Relaxed structures from a DFT study of these cases:
- bis(ethylcyclopentadienyl)ruthenium adsorbed on a full inhibitor layer of (diethylamino)trimethylsilane (bound by SiMe3(NEt2) + H* → SiC3H9* + C4H11N; 0.7 per nm²) on methylated amorphous SiO2 (a model of SiOCH), with 2.8 Si-CH3 and 1.4 OH per nm²
- the reaction O-H* + Ru(EtCp)2 → O-Ru(EtCp)* + EtCpH (Ru(EtCp)2 = bis(ethylcyclopentadienyl)ruthenium) at a full inhibitor layer of (diethylamino)trimethylsilane (bound by SiMe3(NEt2) + H* → SiC3H9* + C4H11N; 0.7 per nm²) on methylated amorphous SiO2 (a model of SiOCH), with 2.8 Si-CH3 and 1.4 OH per nm²
- the reaction O-[C3H9Si]* + Ru(EtCp)2 → O-Ru(EtCp)* + [C3H9Si]EtCp (Ru(EtCp)2 = bis(ethylcyclopentadienyl)ruthenium) at a full inhibitor layer of (diethylamino)trimethylsilane (bound by SiMe3(NEt2) + H* → SiC3H9* + C4H11N; 0.7 per nm²) on methylated amorphous SiO2 (a model of SiOCH), with 2.8 Si-CH3 and 1.4 OH per nm²

They can include metastable forms and reference structures, such as a clean host or a free molecule. Learned potentials proposed many of the starting structures, and made any amorphous part.

A slab (C14H36O56RuSi30), relaxed in r2SCAN+rVV10 with the first 34 atoms held:
137
Lattice="12.0481 0 0 -0.1842 12.0409 0 0 0 30" pbc="T T F"
H 6.495 8.504 6
H 1.397 2.37 6.221
H 5.891 4.253 6.189
H 11.44 11.547 6.235
O 0.269 11.591 6.618
O 0.771 2.226 6.933
O 8.161 3.645 7.092
H 10.633 4.226 7.212
Si 6.606 3.958 7.436
Si 6.571 8.685 7.449
Si 0.771 0.764 7.654
O 7.192 10.182 7.744
H 2.94 4.14 7.884
Si 9.444 3.98 8.027
O 5.941 2.668 8.148
O 7.549 7.546 8.092
O 5.076 8.57 8.086
O 2.237 0.405 8.21
O 6.488 5.182 8.481
O 9.145 0.083 8.704
O 11.695 0.874 8.784
O 9.067 5.368 8.81
O 3.884 10.753 8.875
O 9.703 2.679 8.951
Si 7.654 6.183 8.968
Si 7.948 10.878 9.001
Si 3.326 0.06 9.346
Si 10.2 1.178 9.301
Si 4.285 9.267 9.312
O 8.806 9.659 9.647
O 2.968 8.441 9.835
O 6.863 11.426 10.101
O 5.329 9.28 10.562
O 2.308 11.819 10.685
Si 3.028 4.282 9.318
O 3.069 5.879 9.433
O 4.475 1.159 9.664
Si 5.366 2.511 9.66
O 4.384 3.736 10.002
O 1.815 3.544 10.103
O 7.327 6.39 10.54
Si 2.866 7.007 10.535
O 6.545 2.653 10.769
O 10.35 1.096 10.905
O 1.391 6.746 11.159
Si 9.178 9.483 11.216
O 11.765 3.256 11.538
O 10.65 10.025 11.534
Si 1.332 3.279 11.63
O 4.124 7.033 11.575
O 9.066 3.202 11.716
O 9.018 7.955 11.654
Si 7.089 11.503 11.732
Si 10.464 2.377 11.902
Si 4.998 8.38 11.917
O 7.929 0.896 12.027
Si 7.629 2.479 11.957
Si 7.72 7.033 11.968
Si 1.967 0.256 12.124
O 8.145 10.353 12.103
O 1.97 1.891 12.217
O 0.277 11.809 12.358
O 1.789 4.557 12.546
O 6.428 7.909 12.497
Si 1.175 6.075 12.618
O 5.896 11.34 12.828
O 4.069 9.22 12.942
Si 11.36 10.624 12.852
H 4.703 4.721 13.017
O 8.137 6.014 13.133
O 11.728 5.972 13.219
O 2.668 11.515 13.225
O 10.687 1.888 13.417
O 7.133 2.909 13.44
O 0.118 9.368 13.479
O 1.89 7.187 13.576
O 10.326 11.316 13.908
Si 3.316 10.225 13.971
C 4.418 4.785 14.058
H 9.928 8.358 14.167
H 8.252 8.872 14.174
Si 1.061 8.372 14.349
Si 10.199 0.778 14.486
H 4.458 6.998 14.464
Si 5.836 11.465 14.491
H 4.133 2.63 14.631
O 8.625 1.045 14.734
Si 8.541 6.45 14.694
C 8.974 8.244 14.683
Si 7.313 2.024 14.811
C 4.308 5.993 14.826
O 6.045 1.006 14.879
C 4.115 3.672 14.913
Si 11.53 6.02 14.87
O 2.241 9.376 14.868
O 4.401 10.86 14.966
O 9.971 5.751 15.133
H 1.904 0.414 15.314
O 0.072 7.525 15.334
H 8.08 10.656 15.253
H 0.039 3.724 15.444
H 1.501 4.725 15.458
C 7.039 10.552 15.529
Ru 5.803 4.794 15.614
H 6.78 9.494 15.578
C 0.442 4.703 15.717
O 7.421 5.947 15.692
H 9.108 8.617 15.7
O 10.97 1.003 15.868
H 1.835 1.961 16.151
C 3.852 4.185 16.211
C 3.977 5.623 16.18
H 11.62 10.165 16.196
C 1.733 0.881 16.286
H 8.31 3.747 16.319
C 7.501 3.018 16.357
H 4.38 8.429 16.424
H 6.905 10.965 16.534
H 6.573 3.468 16.814
H 0.359 4.814 16.801
Si 0.049 0.462 16.952
H 2.533 0.543 16.95
H 7.753 2.281 17.129
H 3.631 3.599 17.092
H 5.692 7.527 17.193
C 11.678 10.668 17.164
C 3.766 6.55 17.33
H 2.705 6.837 17.347
C 4.638 7.801 17.277
H 0.45 10.214 17.725
H 10.747 10.449 17.693
H 4.502 8.404 18.176
H 3.949 5.998 18.257
H 11.888 2.448 18.407
C 11.774 1.37 18.543
H 10.759 1.183 18.903
H 0.42 1.056 19.327
